Relaxed crystal structures

SrLaCoRuSi2 (P-4m2), relaxed in r2SCAN:
{"group": "P-4m2", "cell": {"a": 4.074, "c": 16.466}, "sites": [["La", "2g", 0, 0.5, 0.0869], ["Sr", "2g", 0, 0.5, 0.6097], ["Co", "2e", 0, 0, 0.2295], ["Ru", "2f", 0.5, 0.5, 0.2305], ["Si", "2g", 0, 0.5, 0.8405], ["Si", "2g", 0, 0.5, 0.2982]]}

Ba2YRe2Co2Si4 (I-4m2), relaxed in r2SCAN:
{"group": "I-4m2", "cell": {"a": 4.09, "c": 29.949}, "sites": [["Y", "2a", 0, 0, 0], ["Ba", "4e", 0, 0, 0.3211], ["Co", "4f", 0, 0.5, 0.0804], ["Re", "4f", 0, 0.5, 0.9192], ["Si", "4e", 0, 0, 0.4583], ["Si", "4e", 0, 0, 0.1198]]}

Ca2YRe2Co2Si4 (I-4m2), relaxed in r2SCAN:
{"group": "I-4m2", "cell": {"a": 4.118, "c": 23.431}, "sites": [["Y", "2a", 0, 0, 0], ["Ca", "4e", 0, 0, 0.3025], ["Co", "4f", 0, 0.5, 0.1012], ["Re", "4f", 0, 0.5, 0.8981], ["Si", "4e", 0, 0, 0.4464], ["Si", "4e", 0, 0, 0.1519]]}

SrCaCo2Si2 (Pmma), relaxed in r2SCAN:
{"group": "Pmma", "cell": {"a": 5.478, "b": 5.47, "c": 8.502}, "sites": [["Sr", "2e", 0.25, 0, 0.3168], ["Ca", "2f", 0.25, 0.5, 0.7122], ["Co", "4g", 0, 0.2492, 0], ["Si", "2e", 0.25, 0, 0.8645], ["Si", "2f", 0.25, 0.5, 0.1325]]}

CaYCoRuSi2 (P-4m2), relaxed in r2SCAN:
{"group": "P-4m2", "cell": {"a": 4.067, "c": 13.492}, "sites": [["Y", "2g", 0, 0.5, 0.0871], ["Ca", "2g", 0, 0.5, 0.5888], ["Co", "2e", 0, 0, 0.2459], ["Ru", "2f", 0.5, 0.5, 0.2468], ["Si", "2g", 0, 0.5, 0.8436], ["Si", "2g", 0, 0.5, 0.3345]]}

SrCaTb2Co2Ru2Si4 (P2221), relaxed in r2SCAN:
{"group": "P222_1", "cell": {"a": 5.725, "b": 14.729, "c": 5.73}, "sites": [["Sr", "2c", 0, 0.4017, 0.25], ["Ca", "2d", 0.5, 0.6141, 0.25], ["Tb", "2c", 0, 0.9196, 0.25], ["Tb", "2d", 0.5, 0.0803, 0.25], ["Co", "4e", 0.2502, 0.2259, -0.0007], ["Ru", "4e", 0.7505, 0.2268, -0.0008], ["Si", "2c", 0, 0.6933, 0.25], ["Si", "2d", 0.5, 0.3037, 0.25], ["Si", "2c", 0, 0.1441, 0.25], ["Si", "2d", 0.5, 0.8567, 0.25]]}

SrCaY2Co2Ru2Si4 (P2221), relaxed in r2SCAN:
{"group": "P222_1", "cell": {"a": 5.714, "b": 14.912, "c": 5.718}, "sites": [["Sr", "2c", 0, 0.3998, 0.25], ["Ca", "2d", 0.5, 0.616, 0.25], ["Y", "2c", 0, 0.9203, 0.25], ["Y", "2d", 0.5, 0.0795, 0.25], ["Co", "4e", 0.2501, 0.2245, -0.0007], ["Ru", "4e", 0.7505, 0.2252, -0.0008], ["Si", "2c", 0, 0.6965, 0.25], ["Si", "2d", 0.5, 0.3007, 0.25], ["Si", "2c", 0, 0.143, 0.25], ["Si", "2d", 0.5, 0.8577, 0.25]]}

SrCaY2Co2Ru2Si4 (P4mm), relaxed in r2SCAN:
{"group": "P4mm", "cell": {"a": 4.126, "c": 14.272}, "sites": [["Y", "1a", 0, 0, 0], ["Si", "1b", 0.5, 0.5, 0.0923], ["Ru", "2c", 0.5, 0, 0.172], ["Si", "1a", 0, 0, 0.2525], ["Ca", "1b", 0.5, 0.5, 0.3282], ["Sr", "1a", 0, 0, 0.5196], ["Y", "1b", 0.5, 0.5, 0.7044], ["Si", "1a", 0, 0, 0.7662], ["Co", "2c", 0.5, 0, 0.8424], ["Si", "1b", 0.5, 0.5, 0.9183]]}

SrCaY2Co2Ru2Si4 (P4mm), relaxed in r2SCAN:
{"group": "P4mm", "cell": {"a": 4.083, "c": 30.273}, "sites": [["Y", "1a", 0, 0, 0], ["Si", "1b", 0.5, 0.5, 0.0432], ["Ru", "2c", 0.5, 0, 0.0817], ["Si", "1a", 0, 0, 0.1201], ["Y", "1b", 0.5, 0.5, 0.1621], ["Si", "1a", 0, 0, 0.2034], ["Co", "2c", 0.5, 0, 0.2379], ["Si", "1b", 0.5, 0.5, 0.2724], ["Y", "1a", 0, 0, 0.3128], ["Si", "1b", 0.5, 0.5, 0.3556], ["Ru", "2c", 0.5, 0, 0.3938], ["Si", "1a", 0, 0, 0.4324], ["Ca", "1b", 0.5, 0.5, 0.4704], ["Sr", "1a", 0, 0, 0.5693], ["Sr", "1b", 0.5, 0.5, 0.6782], ["Ca", "1a", 0, 0, 0.7761], ["Y", "1b", 0.5, 0.5, 0.8586], ["Si", "1a", 0, 0, 0.8884], ["Co", "2c", 0.5, 0, 0.925], ["Si", "1b", 0.5, 0.5, 0.9609]]}
